Relaxed structures from a DFT study of interstitial H in amorphous In-Si oxide (In:Si = 5:1)

They can include metastable forms and reference structures, such as a clean host or a free molecule. Learned potentials proposed many of the starting structures, and made any amorphous part.

A periodic cell (HIn50O95Si10, charge +1), relaxed in r2SCAN:
156
Lattice="12.6906 0 0 0 12.6906 0 0 0 12.6906" pbc="T T T"
Si 6.425 10.363 0.131
O 7.532 11.564 0.16
In 3.214 11.9 0.173
O 11.754 10.521 0.31
O 5.783 2.001 0.355
O 9.187 9.191 0.433
In 8.02 4.13 0.574
In 11.038 8.464 0.632
O 3.203 1.218 0.703
O 10.05 3.548 0.691
O 11.746 6.504 0.723
In 1.783 2.857 0.774
Si 4.387 6.997 0.918
In 7.615 7.935 0.873
O 10.212 12.602 1.136
O 0.58 4.443 1.199
In 1.238 6.386 1.343
Si 2.455 9.34 1.263
O 3.785 8.466 1.38
In 12.343 12.422 1.383
O 5.882 6.838 1.549
O 3.347 5.948 1.615
O 6.511 9.663 1.592
O 1.143 8.533 1.831
O 0.5 1.551 1.895
In 11.325 4.627 1.931
O 2.517 10.825 1.901
O 8.154 1.375 2.036
O 7.094 4.291 2.34
Si 9.223 0.209 2.404
In 4.468 1.596 2.36
O 4.963 12.209 2.453
O 2.923 3.284 2.647
O 8.522 7.066 2.646
O 10.794 8.568 2.738
O 8.493 11.569 3.025
O 12.485 11.371 3.134
In 6.501 10.986 3.24
In 12.63 9.376 3.354
O 10.846 6.038 3.482
In 6.734 6.094 3.457
Si 9.909 7.379 3.473
In 3.28 5.184 3.588
O 10.21 0.503 3.678
In 1.317 2.343 3.719
In 7.405 2.669 3.654
O 12.175 3.666 3.687
O 1.41 6.208 3.705
In 3.383 11.464 3.739
O 4.837 9.879 3.884
O 2.889 0.888 4.006
O 5.557 1.911 4.083
O 9.237 3.509 4.083
O 5.168 4.953 4.289
In 10.845 2.248 4.486
O 3.757 7.586 4.523
O 6.418 7.897 4.689
O 1.823 10.286 4.751
O 9.478 7.96 4.934
Si 4.965 8.614 4.873
O 0.013 1.199 5.039
In 12.537 5.414 4.98
O 12.514 8.283 5.08
In 9.139 11.743 5.149
In 0.154 11.806 5.123
In 1.885 7.856 5.304
O 7.257 10.863 5.324
O 1.559 3.775 5.504
O 7.548 5.728 5.591
In 4.182 1.325 5.724
O 10.948 10.897 5.689
O 4.117 11.85 5.719
O 8.59 0.928 5.867
In 9.211 4.469 5.953
O 7.217 3.081 6.083
In 5.759 4.741 6.314
O 10.938 5.705 6.277
In 10.886 8.82 6.298
In 7.777 7.687 6.388
O 4.928 9.188 6.432
O 10.813 2.899 6.463
O 1.047 6.426 6.659
O 6.054 0.712 6.84
Si 7.406 1.598 6.751
In 0.615 2.213 6.794
In 2.704 10.697 6.84
In 5.843 11.211 6.837
O 4.356 3.155 6.89
O 4.124 5.947 6.889
O 2.49 1.313 7.125
O 0.862 11.62 7.067
In 2.314 4.884 7.244
O 2.437 8.683 7.212
O 9.273 8.508 7.602
In 10.209 1.656 7.985
In 4.334 7.709 7.985
O 0.366 3.952 8.056
O 9.091 4.627 8.052
O 6.521 7.39 8.142
O 11.873 9.424 8.149
O 9.888 12.281 8.093
O 12.25 1.145 8.282
O 8.053 1.762 8.291
In 11.138 5.063 8.273
O 4.008 11.522 8.331
In 11.865 11.596 8.264
Si 4.545 3.33 8.527
In 0.903 7.889 8.46
O 5.973 4.097 8.59
O 6.838 10.642 8.688
In 3.002 0.581 8.951
O 3.202 4.125 9.02
O 11.907 6.804 9.135
O 2.712 6.809 9.336
In 7.881 3.597 9.389
H 7.118 6.037 9.387
O 4.564 1.997 9.454
In 10.375 8.673 9.491
In 8.364 12.03 9.506
O 10.572 2.926 9.697
In 6.923 8.743 9.702
O 4.723 9.027 9.746
In 0.037 2.809 9.811
O 1.543 9.303 9.879
In 5.117 11.231 10.116
O 7.442 5.562 10.192
O 1.475 1.274 10.256
O 9.524 10.46 10.317
O 12.487 11.795 10.282
O 6.596 0.022 10.42
O 8.698 7.748 10.372
In 2.525 5.214 10.817
O 10.147 5.529 10.757
O 0.504 4.501 10.852
In 3.083 8.258 10.928
O 3.663 12.634 10.902
Si 8.746 6.256 10.979
Si 0.444 0.344 11.125
O 9.22 0.425 11.322
In 12.146 6.258 11.274
O 11.627 8.4 11.259
In 0.346 10.022 11.373
O 8.044 2.987 11.465
In 4.285 1.938 11.599
O 12.118 1.485 11.681
In 10.155 2.282 11.685
O 6.788 9.137 11.796
O 1.527 6.82 11.932
O 3.063 3.572 11.954
O 4.308 6.88 11.997
In 7.299 0.882 12.221
O 4.981 10.887 12.307
In 9.626 11.103 12.328
O 2.285 9.719 12.37
O 1.092 12.264 12.405
O 8.279 6.146 12.543

A periodic cell (HIn50O95Si10, charge +1), relaxed in HSE06:
156
Lattice="12.6906 0 0 0 12.6906 0 0 0 12.6906" pbc="T T T"
Si 6.415 10.377 0.125
O 7.521 11.573 0.157
In 3.203 11.918 0.166
O 5.793 1.99 0.324
O 11.757 10.499 0.309
O 9.179 9.19 0.433
In 8.039 4.166 0.546
In 11.018 8.451 0.605
O 3.225 1.226 0.728
O 10.055 3.567 0.675
O 11.769 6.517 0.696
In 1.797 2.861 0.804
Si 4.395 7.037 0.929
In 7.602 7.954 0.882
O 0.598 4.455 1.195
O 10.226 12.58 1.157
In 1.244 6.397 1.3
Si 2.464 9.356 1.269
O 3.795 8.494 1.408
In 12.351 12.414 1.391
O 3.345 5.981 1.605
O 5.88 6.86 1.572
O 6.508 9.681 1.586
O 1.168 8.531 1.846
O 0.533 1.532 1.9
In 11.346 4.624 1.902
O 2.538 10.843 1.897
O 8.176 1.375 2.045
O 7.136 4.313 2.323
Si 9.229 0.206 2.412
In 4.451 1.576 2.403
O 4.979 12.213 2.514
O 8.517 7.073 2.648
O 2.912 3.29 2.667
O 10.796 8.544 2.714
O 8.489 11.576 3.031
O 12.492 11.355 3.13
In 6.506 10.977 3.249
In 12.609 9.365 3.319
O 10.854 6.022 3.435
In 6.743 6.1 3.459
Si 9.918 7.358 3.46
In 7.413 2.675 3.611
In 3.291 5.197 3.553
O 10.206 0.504 3.69
In 1.324 2.317 3.731
O 12.175 3.632 3.655
O 1.425 6.192 3.72
In 3.399 11.457 3.761
O 4.856 9.876 3.911
O 2.921 0.899 4.024
O 5.567 1.953 4.079
O 9.231 3.475 4.109
O 5.163 4.986 4.277
In 10.855 2.239 4.489
O 3.745 7.609 4.556
O 6.413 7.881 4.726
O 1.842 10.351 4.774
In 12.569 5.35 4.947
O 9.507 7.927 4.928
Si 4.967 8.614 4.901
O 0.029 1.177 5.04
O 12.538 8.356 5.082
In 0.141 11.783 5.124
In 9.123 11.758 5.142
In 1.873 7.846 5.318
O 7.253 10.881 5.323
O 1.524 3.749 5.517
O 7.551 5.71 5.603
In 4.202 1.316 5.743
O 10.92 10.906 5.669
O 4.127 11.851 5.746
O 8.598 0.911 5.913
In 9.203 4.433 5.958
O 7.218 3.077 6.092
O 10.963 5.636 6.203
In 5.752 4.728 6.295
In 10.881 8.854 6.279
In 7.785 7.654 6.403
O 10.814 2.855 6.462
O 4.931 9.188 6.456
O 1.048 6.413 6.659
O 6.062 0.709 6.847
Si 7.409 1.602 6.766
In 0.615 2.176 6.805
In 5.848 11.204 6.838
O 4.367 3.146 6.892
O 4.126 5.929 6.894
In 2.687 10.716 6.851
O 2.497 1.312 7.138
O 0.833 11.612 7.069
In 2.315 4.87 7.221
O 2.423 8.696 7.211
O 9.289 8.483 7.578
In 10.197 1.646 7.993
O 9.157 4.622 8.048
In 4.322 7.698 7.978
O 0.365 3.92 8.056
O 6.509 7.388 8.149
O 11.851 9.43 8.147
O 9.897 12.281 8.14
In 11.201 5.078 8.189
O 12.239 1.141 8.291
O 8.053 1.789 8.299
In 11.868 11.6 8.29
O 3.971 11.537 8.357
Si 4.558 3.343 8.526
In 0.905 7.891 8.461
O 5.987 4.095 8.584
O 6.829 10.627 8.686
In 3.01 0.611 8.971
O 3.206 4.136 8.996
O 11.918 6.795 9.108
O 2.712 6.806 9.334
In 7.913 3.623 9.38
H 7.115 6.065 9.363
O 4.557 2.026 9.473
In 10.357 8.687 9.479
In 8.369 11.993 9.52
O 10.546 2.882 9.719
In 6.872 8.737 9.708
O 4.699 9.031 9.741
In 12.684 2.79 9.81
O 1.524 9.269 9.901
In 5.1 11.238 10.114
O 7.452 5.582 10.156
O 1.456 1.273 10.255
O 9.553 10.47 10.341
O 12.512 11.778 10.293
O 8.672 7.777 10.35
O 6.607 12.678 10.401
O 0.463 4.498 10.818
In 2.471 5.182 10.774
O 10.13 5.571 10.78
In 3.075 8.241 10.928
O 3.674 12.668 10.919
Si 8.729 6.291 10.966
Si 0.44 0.341 11.131
In 12.127 6.259 11.246
O 11.611 8.393 11.237
O 9.2 0.424 11.352
In 0.336 10.003 11.378
O 8.049 3.014 11.456
In 4.279 1.965 11.617
O 12.097 1.465 11.675
In 10.136 2.27 11.693
O 6.777 9.155 11.794
O 3.024 3.569 11.944
O 1.529 6.79 11.901
O 4.333 6.943 12.016
In 7.281 0.877 12.184
O 4.973 10.907 12.306
In 9.613 11.104 12.348
O 2.274 9.709 12.377
O 1.089 12.277 12.418
O 8.236 6.179 12.521

A periodic cell (HIn50O95Si10, charge +1), relaxed in r2SCAN:
156
Lattice="12.6906 0 0 0 12.6906 0 0 0 12.6906" pbc="T T T"
Si 6.423 10.338 0.015
O 7.452 11.594 0.029
O 6.101 2.032 0.217
O 11.726 10.68 0.337
In 3.444 12.036 0.327
In 10.496 7.994 0.42
O 9.051 9.369 0.565
O 11.713 6.357 0.687
O 3.376 1.393 0.797
In 1.853 2.943 0.84
In 7.863 3.316 0.824
O 10.033 3.335 0.811
Si 4.319 6.96 0.859
In 7.488 7.961 0.889
O 10.185 0.228 1.063
Si 2.47 9.349 1.249
O 0.596 4.448 1.317
In 1.161 6.425 1.34
O 3.795 8.45 1.317
In 12.409 12.519 1.311
O 5.824 6.772 1.468
O 6.441 9.71 1.515
O 3.281 5.952 1.608
O 0.615 1.579 1.926
In 11.278 4.534 1.909
O 1.181 8.546 1.88
O 2.603 10.825 1.892
O 8.135 1.574 2.215
Si 9.225 0.385 2.393
O 7.026 4.197 2.435
O 4.899 12.302 2.373
O 10.643 8.422 2.525
In 4.357 1.687 2.625
O 8.406 7.037 2.644
O 2.919 3.362 2.776
O 8.477 11.712 2.901
In 12.325 9.449 2.992
In 6.496 11.08 3.125
O 12.541 11.441 3.062
O 10.772 5.98 3.424
In 6.679 6.061 3.407
Si 9.825 7.306 3.418
In 3.254 5.318 3.636
O 10.205 0.575 3.695
O 12.155 3.635 3.717
O 1.368 6.266 3.698
In 1.291 2.376 3.792
O 4.855 9.957 3.812
In 3.386 11.516 3.774
In 7.378 2.753 3.941
O 2.897 0.943 4.124
O 9.255 3.526 4.224
O 5.577 1.859 4.255
O 5.133 4.98 4.324
O 3.672 7.684 4.46
In 10.856 2.266 4.635
O 6.339 7.903 4.622
O 12.459 8.509 4.845
Si 4.917 8.68 4.798
O 1.907 10.415 4.832
In 12.525 5.425 4.883
O 9.453 7.969 4.852
O 0.022 1.175 5.114
In 0.137 11.74 5.095
In 9.123 11.851 5.092
In 1.77 8.04 5.197
O 7.258 10.957 5.208
O 10.891 10.9 5.501
O 1.528 3.774 5.584
O 7.543 5.76 5.564
O 4.203 11.928 5.756
In 4.265 1.372 5.893
O 8.651 0.997 6.019
In 9.188 4.522 6.048
O 10.938 5.778 6.148
O 7.232 3.154 6.207
In 10.865 8.88 6.175
In 7.747 7.758 6.287
O 4.86 9.275 6.345
In 5.747 4.931 6.359
O 10.874 2.938 6.611
O 0.952 6.527 6.597
O 3.99 5.987 6.802
In 5.911 11.22 6.801
Si 7.469 1.689 6.932
In 0.698 2.153 6.872
In 2.721 10.805 6.86
O 6.153 0.739 6.994
O 4.571 3.234 7.034
O 0.841 11.675 7.058
O 2.382 8.768 7.161
O 2.619 1.387 7.273
In 2.219 4.986 7.288
O 9.267 8.534 7.49
O 6.367 7.383 7.885
In 4.227 7.773 7.861
In 10.256 1.552 8.034
O 10.004 12.169 8.033
O 0.428 3.94 8.13
O 9.29 4.77 8.115
In 11.346 5.11 8.054
O 11.863 9.379 8.052
O 12.312 1.145 8.382
O 8.164 1.957 8.411
In 0.865 7.946 8.403
In 11.977 11.531 8.385
O 3.983 11.571 8.399
O 6.884 10.384 8.531
Si 4.58 3.509 8.64
O 5.89 4.511 8.726
In 3.235 0.719 9.107
O 3.156 4.163 9.053
O 11.915 6.79 9.128
O 2.628 6.816 9.267
In 10.364 8.482 9.379
In 8.484 11.642 9.354
H 6.314 4.961 9.508
O 4.765 2.214 9.589
In 6.842 8.494 9.595
In 8.647 3.676 9.735
O 4.666 8.956 9.696
O 10.57 2.675 9.897
In 0.021 2.753 9.885
O 1.416 9.284 9.902
O 6.681 12.476 10.045
O 8.62 7.506 10.11
In 5.114 11.092 10.078
O 1.586 1.29 10.304
O 9.695 10.253 10.29
O 12.664 11.749 10.36
O 7.499 5.182 10.685
In 2.522 5.26 10.84
O 10.141 5.404 10.772
O 0.543 4.41 10.933
In 2.991 8.262 10.894
O 3.95 0.116 11.028
O 9.317 0.134 11.142
Si 8.736 6.17 11.051
Si 0.656 0.282 11.191
In 12.129 6.151 11.239
O 11.516 8.298 11.295
In 0.249 9.905 11.488
O 8.296 2.625 11.563
In 7.28 0.741 11.728
In 4.412 2.138 11.726
O 6.795 9.105 11.687
O 12.276 1.352 11.813
O 1.451 6.814 11.912
O 4.205 6.82 11.934
In 10.27 1.871 11.955
O 3.136 3.701 12.045
O 4.929 10.762 12.222
In 9.681 11.073 12.31
O 2.212 9.648 12.365
O 1.348 12.281 12.477
O 8.762 6.615 12.618

A periodic cell (HIn50O95Si10, charge +1), relaxed in HSE06:
156
Lattice="12.6906 0 0 0 12.6906 0 0 0 12.6906" pbc="T T T"
Si 6.416 10.359 0.007
O 7.449 11.605 0.031
O 6.124 2.052 0.172
O 11.72 10.716 0.296
In 3.434 12.06 0.319
In 10.477 7.967 0.41
O 9.061 9.361 0.575
O 11.718 6.353 0.664
O 3.416 1.405 0.821
In 7.878 3.303 0.831
O 10.043 3.328 0.814
In 1.875 2.943 0.865
Si 4.322 6.981 0.863
In 7.481 7.982 0.887
O 10.191 0.238 1.08
Si 2.472 9.357 1.248
O 0.613 4.455 1.3
In 1.165 6.429 1.306
O 3.795 8.462 1.331
In 12.411 12.513 1.31
O 5.824 6.791 1.475
O 6.438 9.727 1.503
O 3.28 5.969 1.601
O 0.655 1.554 1.922
In 11.298 4.53 1.879
O 1.187 8.545 1.879
O 2.624 10.833 1.883
O 8.131 1.578 2.222
Si 9.221 0.391 2.394
O 7.059 4.205 2.437
O 4.912 12.305 2.431
O 10.664 8.398 2.515
O 8.408 7.048 2.644
In 4.339 1.668 2.669
O 2.911 3.358 2.796
O 8.47 11.724 2.898
In 12.334 9.425 2.996
In 6.501 11.072 3.123
O 12.522 11.414 3.051
O 10.775 5.959 3.388
In 6.689 6.065 3.401
Si 9.838 7.288 3.41
In 3.256 5.322 3.608
O 10.186 0.583 3.703
O 12.159 3.605 3.68
O 1.378 6.256 3.713
In 1.295 2.348 3.793
O 4.876 9.948 3.833
In 3.405 11.501 3.789
In 7.373 2.758 3.939
O 2.907 0.934 4.148
O 5.561 1.907 4.273
O 9.245 3.496 4.258
O 5.127 5.016 4.307
O 3.664 7.699 4.486
In 10.867 2.263 4.622
O 6.337 7.883 4.653
Si 4.921 8.674 4.819
O 1.917 10.447 4.839
In 12.549 5.368 4.858
O 9.481 7.938 4.851
O 12.481 8.559 4.869
O 0.035 1.159 5.099
In 0.133 11.727 5.081
In 9.116 11.863 5.074
In 1.768 8.025 5.223
O 7.262 10.972 5.189
O 10.875 10.92 5.502
O 1.492 3.772 5.579
O 7.542 5.734 5.592
O 4.209 11.922 5.787
In 4.271 1.361 5.916
O 8.651 0.963 6.06
In 9.189 4.487 6.065
O 10.964 5.696 6.101
O 7.234 3.135 6.21
In 10.859 8.914 6.167
In 5.728 4.917 6.335
In 7.755 7.72 6.302
O 4.864 9.275 6.359
O 10.895 2.875 6.594
O 0.952 6.524 6.616
O 3.991 5.981 6.816
In 5.931 11.209 6.777
Si 7.473 1.68 6.946
In 0.679 2.14 6.865
In 2.71 10.815 6.872
O 6.156 0.731 7.004
O 4.566 3.238 7.031
O 0.823 11.662 7.042
O 2.381 8.776 7.168
O 2.612 1.409 7.277
In 2.216 4.976 7.263
O 9.284 8.506 7.47
O 6.366 7.42 7.896
In 4.228 7.77 7.867
In 10.255 1.543 8.038
In 11.393 5.139 8.017
O 0.424 3.927 8.117
O 9.363 4.73 8.114
O 11.85 9.388 8.056
O 10.019 12.172 8.091
O 12.314 1.145 8.382
O 8.173 1.97 8.417
In 0.869 7.955 8.409
In 11.988 11.539 8.387
O 3.904 11.591 8.444
O 6.883 10.408 8.514
Si 4.567 3.529 8.634
O 5.864 4.534 8.72
O 3.139 4.179 9.032
In 3.211 0.751 9.119
O 11.912 6.806 9.116
O 2.639 6.828 9.279
In 10.351 8.491 9.372
In 8.479 11.641 9.365
H 6.323 4.948 9.5
O 4.736 2.242 9.592
In 6.829 8.529 9.593
O 4.66 8.981 9.697
In 8.696 3.68 9.751
O 10.579 2.645 9.914
In 0.01 2.749 9.873
O 1.402 9.259 9.921
O 8.599 7.516 10.087
In 5.088 11.122 10.072
O 6.684 12.461 10.063
O 1.562 1.296 10.308
O 9.647 10.232 10.299
O 12.685 11.74 10.351
O 7.51 5.173 10.646
In 2.49 5.245 10.818
O 10.13 5.429 10.774
O 0.514 4.427 10.884
In 2.994 8.259 10.891
O 3.945 0.158 11.039
Si 8.719 6.184 11.028
O 9.312 0.121 11.164
Si 0.648 0.277 11.193
In 12.118 6.162 11.221
O 11.499 8.3 11.297
In 0.241 9.899 11.486
O 8.322 2.625 11.573
In 7.291 0.745 11.721
In 4.42 2.159 11.733
O 6.788 9.128 11.684
O 12.263 1.325 11.825
O 1.448 6.793 11.896
O 4.21 6.851 11.945
In 10.273 1.852 11.966
O 3.104 3.689 12.029
O 4.927 10.799 12.218
In 9.673 11.059 12.307
O 2.197 9.63 12.366
O 1.355 12.286 12.474
O 8.728 6.635 12.593

A periodic cell (HIn50O95Si10, charge +1), relaxed in r2SCAN:
156
Lattice="12.6906 0 0 0 12.6906 0 0 0 12.6906" pbc="T T T"
O 9.012 6.775 0.036
O 6.12 2.21 0.11
Si 6.456 10.354 0.066
O 7.501 11.602 0.096
In 3.336 11.967 0.23
In 7.76 3.748 0.397
O 11.777 10.539 0.354
In 10.689 8.2 0.505
O 9.943 3.509 0.627
O 9.126 9.453 0.68
O 3.386 1.312 0.754
In 1.825 2.884 0.812
O 11.79 6.445 0.77
Si 4.369 6.949 0.855
In 7.6 8.019 0.944
O 10.24 0.032 1.157
Si 2.499 9.337 1.243
O 0.541 4.391 1.27
O 3.83 8.447 1.273
In 1.196 6.366 1.387
O 5.889 6.804 1.438
In 12.379 12.438 1.367
O 3.336 5.947 1.63
O 6.466 9.716 1.559
O 0.603 1.522 1.919
In 11.222 4.566 1.913
O 1.235 8.521 1.89
O 2.601 10.823 1.884
O 8.175 1.472 2.1
O 7.098 4.285 2.252
Si 9.243 0.308 2.427
O 4.936 12.285 2.461
In 4.322 1.641 2.6
O 10.718 8.449 2.637
O 2.887 3.326 2.727
O 8.434 7.081 2.712
O 8.478 11.666 3.022
In 12.465 9.381 3.128
O 12.528 11.387 3.124
In 6.498 11.045 3.203
In 6.689 6.064 3.377
O 10.761 5.981 3.524
Si 9.853 7.339 3.481
In 7.404 2.741 3.643
In 3.255 5.256 3.642
O 10.217 0.557 3.73
O 12.106 3.641 3.748
O 1.356 6.199 3.713
In 1.244 2.381 3.77
O 4.83 9.919 3.818
In 3.379 11.493 3.769
O 2.867 0.927 4.117
O 9.24 3.537 4.118
O 5.591 1.937 4.173
O 5.161 4.957 4.281
O 3.675 7.633 4.456
O 6.334 7.899 4.602
In 10.791 2.266 4.689
Si 4.902 8.647 4.802
O 1.889 10.367 4.818
O 9.47 7.992 4.921
In 12.483 5.415 4.981
O 12.474 8.42 4.96
O 12.659 1.194 5.138
In 0.143 11.757 5.131
In 9.137 11.806 5.141
In 1.804 7.957 5.25
O 7.291 10.838 5.311
O 1.579 3.727 5.544
O 7.534 5.801 5.577
O 10.922 10.913 5.665
O 4.21 11.894 5.736
In 4.289 1.347 5.822
In 9.162 4.563 5.944
O 8.695 0.975 6.011
O 7.256 3.16 6.106
In 5.761 4.845 6.324
In 7.709 7.833 6.27
In 10.873 8.854 6.272
O 10.909 5.711 6.353
O 4.848 9.233 6.355
O 0.991 6.462 6.599
O 10.607 3.05 6.657
Si 7.477 1.698 6.828
O 4.043 5.959 6.813
In 2.745 10.74 6.844
In 5.9 11.201 6.844
O 6.167 0.738 6.902
In 0.786 2.095 6.856
O 4.494 3.191 6.963
O 0.88 11.644 7.076
O 2.651 1.282 7.225
O 2.388 8.714 7.195
In 2.265 4.928 7.268
O 9.254 8.463 7.563
O 6.42 7.423 7.925
In 4.267 7.731 7.907
O 0.455 3.888 8.039
In 10.21 1.607 8.099
O 11.851 9.371 8.134
O 9.954 12.221 8.127
O 8.929 4.963 8.239
O 12.275 1.129 8.299
O 8.099 2.019 8.336
In 11.212 4.907 8.29
In 11.937 11.548 8.324
H 8.671 5.886 8.422
In 0.86 7.88 8.431
O 4.063 11.501 8.365
Si 4.605 3.445 8.585
O 6.874 10.417 8.619
O 5.955 4.348 8.706
O 3.202 4.138 9.039
In 3.238 0.625 9.055
O 11.899 6.724 9.119
O 2.669 6.804 9.289
In 10.347 8.454 9.447
O 4.737 2.123 9.525
In 8.464 11.687 9.454
O 10.719 3.028 9.645
In 7.743 3.746 9.585
In 6.89 8.492 9.662
O 4.707 8.936 9.745
In 0.169 2.779 9.826
O 1.458 9.259 9.896
O 8.598 7.294 10.096
In 5.172 11.087 10.1
O 1.576 1.209 10.231
O 6.696 12.53 10.184
O 12.557 11.75 10.34
O 9.565 10.196 10.373
O 10.285 5.433 10.846
O 0.623 4.469 10.858
In 2.612 5.256 10.851
In 3.027 8.251 10.912
O 3.892 0.038 10.983
Si 0.554 0.304 11.135
O 9.401 0.236 11.203
Si 8.903 6.143 11.244
O 8.238 2.621 11.278
O 7.627 5.115 11.294
In 12.215 6.189 11.296
O 11.56 8.307 11.273
In 0.287 9.924 11.441
O 12.224 1.476 11.651
In 4.399 2.065 11.67
In 10.262 2.208 11.655
O 6.859 9.118 11.743
In 7.364 0.772 11.893
O 4.238 6.769 11.931
O 3.113 3.621 12.018
O 1.521 6.82 11.96
O 4.977 10.793 12.254
O 2.262 9.705 12.358
In 9.72 11.129 12.354
O 1.221 12.32 12.448

A periodic cell (HIn50O95Si10, charge +1), relaxed in HSE06:
156
Lattice="12.6906 0 0 0 12.6906 0 0 0 12.6906" pbc="T T T"
O 8.974 6.791 0.033
O 6.15 2.234 0.055
Si 6.456 10.383 0.063
O 7.505 11.62 0.091
In 3.317 11.988 0.209
O 11.784 10.562 0.336
In 7.771 3.768 0.367
In 10.661 8.169 0.486
O 9.95 3.511 0.612
O 11.794 6.443 0.747
O 9.134 9.452 0.671
O 3.43 1.316 0.78
In 1.848 2.887 0.84
Si 4.366 6.966 0.849
In 7.59 8.048 0.952
O 10.257 0.011 1.187
Si 2.502 9.352 1.236
O 0.556 4.399 1.252
O 3.827 8.459 1.268
In 1.194 6.375 1.361
O 5.883 6.824 1.439
In 12.387 12.434 1.376
O 3.329 5.964 1.619
O 6.47 9.745 1.554
O 0.637 1.508 1.92
In 11.242 4.562 1.881
O 1.241 8.533 1.886
O 2.635 10.836 1.872
O 8.18 1.449 2.104
O 7.122 4.29 2.231
Si 9.246 0.291 2.439
In 4.309 1.626 2.645
O 10.719 8.421 2.62
O 4.964 12.296 2.554
O 2.88 3.324 2.747
O 8.424 7.09 2.716
O 8.482 11.655 3.034
In 12.448 9.368 3.101
O 12.533 11.366 3.121
In 6.507 11.036 3.224
In 6.69 6.063 3.364
O 10.761 5.957 3.485
Si 9.857 7.315 3.473
In 7.408 2.732 3.602
In 3.25 5.267 3.611
O 10.2 0.557 3.75
O 12.104 3.613 3.716
O 1.355 6.189 3.71
In 1.247 2.358 3.778
O 4.849 9.904 3.84
In 3.401 11.479 3.79
O 2.881 0.929 4.144
O 9.221 3.501 4.142
O 5.587 1.997 4.183
O 5.147 4.996 4.261
O 3.661 7.646 4.487
O 6.327 7.876 4.642
In 10.8 2.263 4.676
Si 4.902 8.639 4.83
O 1.906 10.407 4.835
O 9.493 7.953 4.921
In 12.505 5.36 4.963
O 12.492 8.484 4.961
O 12.669 1.176 5.132
In 0.135 11.736 5.128
In 9.123 11.816 5.143
In 1.792 7.956 5.265
O 7.282 10.864 5.314
O 1.538 3.719 5.543
O 7.532 5.77 5.591
O 10.9 10.922 5.659
In 4.302 1.336 5.84
O 4.214 11.889 5.767
O 8.68 0.948 6.047
In 9.149 4.518 5.955
O 7.254 3.154 6.138
In 5.745 4.821 6.293
O 10.927 5.63 6.313
In 7.718 7.779 6.288
In 10.867 8.88 6.257
O 4.843 9.23 6.376
O 10.601 3.006 6.641
O 0.994 6.454 6.593
Si 7.473 1.692 6.848
O 4.049 5.942 6.829
In 5.901 11.191 6.848
O 6.16 0.736 6.92
In 0.784 2.069 6.856
In 2.733 10.748 6.859
O 4.491 3.19 6.966
O 0.859 11.629 7.073
O 2.652 1.289 7.231
In 2.263 4.918 7.249
O 2.377 8.72 7.2
O 9.269 8.435 7.544
O 6.411 7.445 7.939
In 4.261 7.722 7.909
O 0.463 3.867 8.028
In 10.211 1.603 8.103
O 11.835 9.373 8.128
O 8.961 4.957 8.245
O 9.967 12.227 8.175
O 12.272 1.127 8.295
O 8.105 2.019 8.349
In 11.246 4.901 8.256
In 11.94 11.55 8.336
H 8.722 5.88 8.43
In 0.856 7.877 8.431
O 4.028 11.509 8.396
Si 4.603 3.459 8.586
O 6.867 10.425 8.624
O 5.958 4.342 8.713
O 3.203 4.161 9.026
In 3.238 0.644 9.062
O 11.895 6.719 9.098
O 2.673 6.813 9.294
In 10.338 8.464 9.437
O 4.712 2.144 9.534
In 8.467 11.675 9.467
O 10.737 3.036 9.631
In 7.745 3.754 9.572
In 6.862 8.503 9.671
In 0.17 2.776 9.816
O 4.695 8.949 9.752
O 1.431 9.227 9.913
O 8.583 7.318 10.097
In 5.166 11.103 10.102
O 1.566 1.208 10.22
O 6.71 12.516 10.192
O 12.58 11.741 10.338
O 9.577 10.203 10.378
O 0.61 4.485 10.813
In 2.592 5.249 10.838
O 10.274 5.466 10.862
In 3.018 8.248 10.908
O 3.895 0.071 10.991
Si 0.549 0.308 11.128
O 9.405 0.244 11.232
Si 8.888 6.165 11.238
O 8.258 2.637 11.256
O 7.629 5.122 11.281
In 12.209 6.194 11.273
O 11.545 8.304 11.268
In 0.271 9.914 11.44
O 12.211 1.476 11.624
In 10.265 2.223 11.634
In 4.406 2.082 11.68
O 6.848 9.144 11.744
In 7.382 0.783 11.875
O 1.516 6.805 11.947
O 4.232 6.785 11.933
O 3.085 3.608 12.006
O 4.979 10.834 12.256
O 2.25 9.706 12.354
In 9.725 11.134 12.364
O 1.219 12.35 12.45
